Relaxed surfaces of ScLuVFe3 (P63mc)

Miller indices refer to the conventional cell with roughly a = 5.2 Å, c = 8.2 Å. A slab's termination, or an adsorbate's site, needn't be the most stable one. Unless it was free, the lattice is the bulk crystal's, which may come from another functional.

A (10-10) slab (18 Fe, 6 Lu, 6 Sc and 6 V atoms, net moment 20.3 μB), relaxed in r2SCAN:
36
Lattice="5.1639 0 0 0 8.2448 0 0 0 27.2512" pbc="T T F"
Lu 0 7.799 7.498
Sc 0 4.567 7.616
Fe 2.582 6.159 7.823
Fe 1.231 2.067 8.525
Fe 3.933 2.067 8.525
V 2.582 0.029 9.094
V 2.582 4.103 9.115
Fe 1.219 6.196 9.857
Fe 3.945 6.196 9.857
Sc 0 0.518 10.605
Fe 2.582 2.077 10.712
Lu 0 3.611 10.656
Sc 2.582 4.662 12.138
Fe 0 6.204 12.079
Lu 2.582 7.719 12.111
Fe 1.329 2.075 12.887
Fe 3.835 2.075 12.887
V 0 0.017 13.611
V 0 4.139 13.64
Fe 1.329 6.198 14.364
Fe 3.835 6.198 14.364
Sc 2.582 0.54 15.113
Lu 2.582 3.597 15.14
Fe 0 2.082 15.172
Fe 2.582 6.2 16.539
Sc 0 4.64 16.647
Lu 0 7.733 16.596
Fe 1.219 2.074 17.394
Fe 3.945 2.074 17.394
V 2.582 8.226 18.136
V 2.582 4.152 18.157
Fe 1.231 6.189 18.726
Fe 3.933 6.189 18.726
Fe 2.582 2.037 19.428
Sc 0 0.445 19.635
Lu 0 3.677 19.753

A (0001) slab (24 Fe, 8 Lu, 8 Sc and 8 V atoms, net moment 22.8 μB), relaxed in r2SCAN with the first 22 atoms held:
48
Lattice="5.1639 0 0 0 8.9442 0 0 0 31.7296" pbc="T T F"
Sc 2.582 1.491 12.261
Sc 0 5.963 12.261
Fe 0 1.533 13.802
Fe 1.254 3.705 13.802
Fe 3.91 3.705 13.802
Fe 2.582 6.006 13.802
Fe 1.328 8.177 13.802
Fe 3.836 8.177 13.802
Lu 2.582 1.491 15.325
Lu 0 5.963 15.325
V 0 0 15.865
V 2.582 4.472 15.865
Sc 0 2.981 16.383
Sc 2.582 7.454 16.383
Fe 1.328 0.767 17.924
Fe 3.836 0.767 17.924
Fe 2.582 2.939 17.924
Fe 1.254 5.239 17.924
Fe 3.91 5.239 17.924
Fe 0 7.411 17.924
Lu 0 2.981 19.447
Lu 2.582 7.454 19.447
V 0 8.938 7.866
Sc 0 3.174 8.212
Sc 2.582 7.183 8.195
Fe 1.348 0.789 9.64
Fe 3.816 0.789 9.64
Fe 0 7.344 9.617
Fe 2.582 2.932 9.656
Fe 1.24 5.218 9.72
Fe 3.924 5.218 9.72
Lu 0 2.976 11.202
Lu 2.582 7.454 11.198
V 0 0 11.74
V 2.582 4.468 11.744
V 0 0.006 19.981
V 2.582 4.473 19.999
Sc 2.582 1.495 20.533
Sc 0 5.967 20.539
Fe 0 1.534 22.043
Fe 1.338 8.206 21.963
Fe 3.826 8.206 21.963
Fe 1.237 3.684 22.085
Fe 3.927 3.684 22.085
Fe 2.582 6.075 22.108
Lu 2.582 1.259 23.581
Lu 0 6.288 23.606
V 2.582 4.454 23.859

A (10-12) slab (24 Fe, 8 Lu, 8 Sc and 8 V atoms, net moment 24.4 μB), relaxed in r2SCAN with the first 18 atoms held:
48
Lattice="5.1639 0 0 0 12.1645 0 0 0 27.1321" pbc="T T F"
Sc 0 6.549 11.429
Fe 2.582 2.576 11.581
V 2.582 5.102 12.059
V 0 11.184 12.059
Fe 2.582 7.625 12.533
Lu 0 3.64 12.672
Fe 1.328 0.979 13.053
Fe 3.836 0.979 13.053
Sc 2.582 10.439 13.45
Lu 0 8.626 13.682
Fe 1.254 5.934 14.092
Fe 3.91 5.934 14.092
Sc 2.582 3.261 14.46
Fe 0 11.452 14.612
V 0 1.814 15.09
V 2.582 7.896 15.09
Fe 0 4.337 15.564
Lu 2.582 0.351 15.703
Lu 0 3.202 7.608
Fe 1.268 0.452 8.177
Fe 3.896 0.452 8.177
Sc 2.582 10.028 8.308
Fe 0 5.879 8.824
V 2.582 2.432 9.036
V 0 8.53 9.046
Lu 2.582 6.79 9.435
Fe 0 10.975 9.503
Fe 1.231 4.246 10.073
Fe 3.933 4.246 10.073
Sc 0 1.587 10.399
Lu 2.582 11.935 10.662
Fe 1.352 9.199 10.999
Fe 3.812 9.199 10.999
Fe 1.222 9.87 16.157
Fe 3.942 9.87 16.157
Sc 0 7.155 16.504
Lu 2.582 5.321 16.718
Fe 1.347 2.641 17.075
Fe 3.817 2.641 17.075
Sc 0 0.138 17.641
Fe 2.582 8.132 17.644
V 0 4.454 18.137
V 2.582 10.607 18.074
Fe 2.582 1.05 18.396
Lu 0 9.077 18.929
Fe 1.293 6.465 18.974
Fe 3.871 6.465 18.974
Sc 2.582 3.716 19.438

A (10-11) slab (36 Fe, 12 Lu, 12 Sc and 12 V atoms, net moment 38.7 μB), relaxed in r2SCAN with the first 26 atoms held:
72
Lattice="5.1639 0 0 0 18.7592 0 0 0 27.0332" pbc="T T F"
V 2.582 1.501 11.551
V 0 10.881 11.551
Lu 0 5.361 11.949
Fe 0 8.336 11.915
Lu 2.582 14.741 11.949
Fe 2.582 17.716 11.915
Lu 0 0.316 12.604
Lu 2.582 9.696 12.604
Fe 1.254 2.946 13.207
Fe 3.91 2.946 13.207
Fe 1.328 12.326 13.207
Fe 3.836 12.326 13.207
V 2.582 5.125 13.517
V 0 14.505 13.517
Fe 1.254 7.301 13.824
Fe 3.91 7.301 13.824
Fe 1.328 16.68 13.824
Fe 3.836 16.68 13.824
Sc 2.582 0.536 14.419
Sc 0 9.915 14.419
Fe 0 1.91 15.116
Sc 0 4.87 15.074
Fe 2.582 11.29 15.116
Sc 2.582 14.25 15.074
V 2.582 8.749 15.482
V 0 18.128 15.482
V 0 4.254 7.808
Lu 2.582 7.307 7.953
Lu 0 16.987 7.979
Fe 0 1.273 8.222
Fe 2.582 10.369 8.244
Lu 2.582 2.465 8.507
Lu 0 11.802 8.539
Fe 1.236 14.52 9.347
Fe 3.927 14.52 9.347
Fe 1.394 5.108 9.403
Fe 3.769 5.108 9.403
V 0 7.217 9.522
V 2.582 16.721 9.571
Fe 1.248 0.065 9.886
Fe 3.916 0.065 9.886
Fe 1.301 9.369 9.889
Fe 3.863 9.369 9.889
Sc 0 2.703 10.439
Sc 2.582 12.054 10.397
Sc 2.582 7.026 11.13
Fe 0 13.394 11.147
Sc 0 16.39 11.114
Fe 2.582 3.997 11.223
Fe 2.582 6.238 15.809
Lu 2.582 3.209 15.876
Lu 0 12.588 15.894
Fe 0 15.609 15.879
Lu 0 7.534 16.571
Lu 2.582 16.935 16.626
Fe 1.301 0.862 17.153
Fe 3.863 0.862 17.153
Fe 1.267 10.162 17.162
Fe 3.897 10.162 17.162
V 0 3.02 17.544
V 2.582 12.285 17.5
Fe 1.387 5.147 17.653
Fe 3.777 5.147 17.653
Fe 1.238 14.487 17.694
Fe 3.926 14.487 17.694
Sc 2.582 7.782 18.44
Sc 0 17.241 18.4
Fe 0 9.012 18.847
Fe 2.582 18.685 18.836
Sc 2.582 2.865 18.973
Sc 0 11.923 18.966
V 0 6.071 19.25

A (10-13) slab (30 Fe, 10 Lu, 10 Sc and 10 V atoms, net moment 31.7 μB), relaxed in r2SCAN with the first 19 atoms held:
60
Lattice="5.1639 0 0 2.582 15.7472 0 0 0 26.7281" pbc="T T F"
Fe 3.836 13.674 11.314
Fe 6.492 13.674 11.314
Lu 2.582 0.612 11.453
Fe 5.164 4.549 12.084
V 2.582 8.133 12.303
Fe 5.164 11.715 12.519
Sc 2.582 15.643 13.135
Fe 1.328 2.589 13.288
Fe 3.836 2.589 13.288
Lu 2.582 5.31 13.404
Sc 5.164 7.134 13.525
V 5.164 14.101 13.474
Fe 3.91 9.864 13.656
Fe 6.418 9.864 13.656
Lu 2.582 12.549 13.794
Fe 2.582 0.739 14.425
V 5.164 4.323 14.644
Fe 2.582 7.905 14.86
Sc 5.164 11.833 15.476
V 5.164 0.64 7.757
Fe 2.582 3.433 7.977
Sc 5.164 7.607 8.427
Lu 2.582 12.921 8.624
V 2.582 5.981 8.777
Fe 3.852 10.186 8.77
Fe 6.476 10.186 8.77
Lu 5.164 4.283 8.916
Sc 5.164 14.92 8.856
Fe 1.38 1.764 9.173
Fe 3.784 1.764 9.173
Fe 2.582 8.373 9.767
V 5.164 11.981 9.975
Fe 2.582 15.474 10.087
Sc 2.582 3.746 10.798
Fe 1.236 6.381 10.883
Fe 3.928 6.381 10.883
Lu 5.164 9.115 11.079
V 5.164 2.203 11.203
Sc 2.582 10.955 11.183
Lu 5.164 1.498 15.733
Fe 3.844 14.502 15.713
Fe 6.484 14.502 15.713
V 2.582 10.272 15.753
Sc 2.582 3.348 15.892
Fe 1.359 6.047 16.054
Fe 3.805 6.047 16.054
Lu 5.164 8.717 16.089
Fe 2.582 12.652 16.824
V 2.582 0.465 16.966
Fe 5.164 4.083 17.204
Fe 3.899 10.679 17.804
Fe 6.429 10.679 17.804
Sc 2.582 8.111 17.869
V 5.164 6.451 18.055
Sc 2.582 15.272 18.14
Fe 1.296 2.243 18.189
Fe 3.868 2.243 18.189
Lu 5.164 13.252 18.199
Lu 2.582 4.803 18.649
Fe 5.164 8.882 18.902

A (11-22) slab (30 Fe, 10 Lu, 10 Sc and 10 V atoms, net moment 32.5 μB), relaxed in r2SCAN with the first 18 atoms held:
60
Lattice="8.9442 0 0 0 9.7285 0 0 0 26.181" pbc="T T F"
Sc 5.963 1.202 11.178
Sc 7.454 6.066 11.178
Fe 1.533 2.508 11.996
Fe 2.939 7.372 11.996
Lu 5.963 3.798 12.805
Lu 7.454 8.663 12.805
Fe 3.705 1.842 13.059
Fe 8.177 1.803 13.122
V 0 4.256 13.092
Fe 0.767 6.706 13.059
Fe 5.239 6.667 13.122
V 4.472 9.12 13.092
Sc 2.981 4.695 13.367
Sc 1.491 9.56 13.367
Fe 6.006 1.137 14.185
Fe 7.411 6.001 14.185
Lu 1.491 2.428 14.993
Lu 2.981 7.292 14.993
Fe 3.077 0.373 7.842
Lu 7.424 1.561 8.27
Lu 5.969 6.494 8.298
V 4.486 2.183 8.747
V 8.901 7.223 8.73
Fe 0.875 9.571 8.836
Sc 1.489 2.631 8.915
Fe 3.79 4.611 8.882
Fe 8.147 4.599 8.912
Fe 5.199 9.373 8.862
Sc 3.003 7.51 8.955
Fe 6.03 3.858 9.804
Fe 7.396 8.738 9.843
Lu 1.488 5.204 10.619
Lu 2.982 0.337 10.664
Fe 8.202 3.194 10.829
V 8.929 0.781 10.871
V 4.477 5.648 10.888
Fe 0.788 8.029 10.935
Fe 5.245 8.057 10.867
Fe 3.689 3.169 10.951
Fe 5.254 5.347 15.238
Fe 3.709 0.449 15.309
Fe 8.146 0.488 15.263
V 4.481 2.854 15.272
Fe 0.729 5.307 15.344
V 8.936 7.718 15.304
Sc 7.456 3.29 15.539
Sc 5.965 8.181 15.553
Fe 1.543 9.484 16.327
Fe 2.909 4.644 16.362
Lu 5.975 1.057 17.315
Fe 0.817 3.911 17.286
Fe 5.1 3.894 17.273
Lu 7.446 5.805 17.344
Fe 8.068 8.657 17.336
Fe 3.731 8.88 17.335
V 0.115 1.272 17.455
V 4.412 6.334 17.458
Sc 2.973 2.017 17.774
Sc 1.515 6.955 17.814
Fe 5.846 8.112 18.314
